Relaxed surfaces of TiZr3O8 (P-1)

Miller indices refer to the conventional cell with roughly a = 10.2 Å, b = 5.1 Å, c = 5.3 Å, alpha = 90.0°, beta = 99.0°, gamma = 90.0°. A slab's termination, or an adsorbate's site, needn't be the most stable one. Unless it was free, the lattice is the bulk crystal's, which may come from another functional.

A (211) slab (64 O, 8 Ti and 24 Zr atoms), relaxed in r2SCAN:
96
Lattice="7.311 0 0 -1.7043 12.8943 0 0 0 26" pbc="T T F"
O 5.519 4.448 7.437
O 1.085 10.691 7.605
O 4.476 0.102 7.838
O 2.958 3.101 7.839
O -0.199 6.959 7.855
O 5.668 9.473 7.964
O 0.897 0.244 8.144
O 3.871 7.021 8.168
O 1.783 5.49 8.428
Zr 3.847 4.889 8.473
Zr 2.812 1.336 8.578
Zr -0.211 4.774 8.566
Ti 5.595 7.819 8.648
Zr -0.667 11.136 8.631
Ti 2.437 11.211 8.667
Zr 1.653 7.533 8.782
Zr 6.197 0.905 8.884
O -0.176 2.792 9.132
O 2.57 9.349 9.342
O 4.498 11.716 9.287
O 4.513 1.801 9.71
O 5.631 5.699 9.653
O 1.193 12.059 9.716
O -0.014 8.301 9.863
O 2.061 1.894 10.422
O 4.893 8.261 10.462
O 3.539 4.518 10.576
O -0.746 10.74 10.65
O 2.214 7.066 10.74
O 6.756 0.817 10.858
O 0.488 4.753 10.891
Zr 0.386 2.643 11.335
Zr 3.222 8.884 11.408
O 3.026 10.889 11.402
Zr 3.803 2.404 11.549
Ti -0.752 8.725 11.496
Zr 4.902 11.761 11.536
O 5.683 3.317 11.624
Zr 5.459 5.327 11.648
Ti 2.116 5.392 11.63
Zr 0.991 11.555 11.8
O 3.675 0.487 12.167
O 0.946 9.433 12.217
O -0.851 7.047 12.298
O 2.161 3.467 12.495
O 5.116 9.706 12.539
O -0.678 12.351 12.631
O 3.802 5.958 12.671
O 1.449 5.947 13.328
O 4.225 12.449 13.369
O 0.135 2.199 13.461
O 3.09 8.438 13.505
O 6.102 4.859 13.702
O 4.305 2.473 13.783
O 1.576 11.418 13.833
Zr 4.259 0.351 14.2
Ti 3.135 6.513 14.37
Zr -0.208 6.579 14.352
O -0.432 8.589 14.376
Zr 0.348 0.144 14.464
Ti 6.003 3.181 14.504
Zr 1.448 9.501 14.451
O 2.225 1.016 14.598
Zr 2.029 3.022 14.592
Zr 4.865 9.262 14.665
O 4.763 7.152 15.109
O 5.806 11.088 15.142
O 3.037 4.839 15.26
O 5.997 1.166 15.35
O 1.712 7.387 15.424
O 0.358 3.644 15.538
O 3.19 10.012 15.578
O 5.265 3.604 16.137
O -0.38 6.207 16.347
O 0.738 10.104 16.29
O 2.354 12.741 16.284
O 0.753 0.19 16.713
O 2.681 2.556 16.658
O 5.427 9.113 16.868
Zr -0.947 11.001 17.116
Zr 3.598 4.373 17.218
Ti 2.814 0.695 17.333
Zr 5.918 0.769 17.369
Ti -0.344 4.087 17.352
Zr 5.462 7.131 17.434
Zr 2.439 10.57 17.422
Zr 1.404 7.017 17.527
O 3.468 6.415 17.572
O 1.38 4.884 17.832
O 4.353 11.661 17.856
O 6.894 2.432 18.036
O 5.449 4.947 18.145
O 2.293 8.805 18.161
O 0.775 11.804 18.162
O 4.166 1.215 18.395
O -0.269 7.458 18.563

A (101) slab (48 O, 6 Ti and 18 Zr atoms), relaxed in r2SCAN:
72
Lattice="5.0595 0 0 -0.3183 12.1115 0 0 0 27.6765" pbc="T T F"
O 4.074 11.199 7.365
O 3.865 5.227 7.545
Zr 3.208 0.538 8.091
O 3.819 8.112 8.069
O 4.208 2.325 8.174
Ti 4.871 6.567 8.251
O 1.76 2.203 8.545
O 1.178 8.187 8.469
Zr -0.022 9.934 8.596
Zr 2.835 3.953 8.759
O 1.279 5.434 8.912
O 1.486 11.348 8.871
Zr 2.65 8.014 9.839
O 4.044 0.37 9.86
O 4.194 6.447 9.948
Zr 0.263 2.061 9.977
O 3.595 9.823 9.971
O 4.154 3.833 10.298
O 1.613 3.729 10.802
O 1.126 9.533 10.819
Ti 0.536 5.351 10.87
Zr 2.357 11.253 10.98
O 1.487 0.773 11.125
O 1.721 6.691 11.229
O 4.448 1.969 11.982
O 3.806 8.189 11.981
Zr 3.184 3.53 12.307
O 4.428 5.301 12.434
Ti 0.007 9.419 12.403
O 3.975 11.074 12.41
O 1.459 11.075 12.971
Zr 0.617 0.764 13.102
O 1.903 5.039 13.221
Zr 2.736 6.885 13.22
O 1.93 2.26 13.412
O 1.286 8.343 13.36
O 4.061 3.445 14.264
O 4.386 9.473 14.317
O 4.088 0.666 14.455
Zr 2.936 10.932 14.456
Zr 0.314 4.941 14.575
O 4.214 6.742 14.706
O 1.562 0.404 15.243
O 1.698 6.742 15.267
Ti 0.606 8.398 15.273
Zr 2.806 2.175 15.369
O 1.542 3.737 15.695
O 1.867 9.628 15.695
O 3.951 11.125 16.447
O 4.503 4.932 16.552
Zr 3.315 6.564 16.697
Ti 0.395 0.355 16.806
O 4.378 1.976 16.875
O 4.546 8.283 16.858
O 1.836 1.872 17.379
Zr 0.668 3.644 17.699
O 2.077 7.993 17.706
O 1.478 11.37 17.728
O 1.947 5.335 17.817
Zr 3.022 9.802 17.838
O 4.712 0.271 18.764
O 4.186 6.469 18.805
Zr 3.155 1.753 18.918
O 4.231 3.502 19.132
Zr 0.635 7.883 19.081
O 4.495 9.629 19.208
Ti 0.802 11.25 19.426
O 1.782 3.38 19.502
Zr 2.782 5.167 19.586
O 1.853 9.705 19.607
O 2.125 0.478 20.132
O 1.598 6.618 20.311
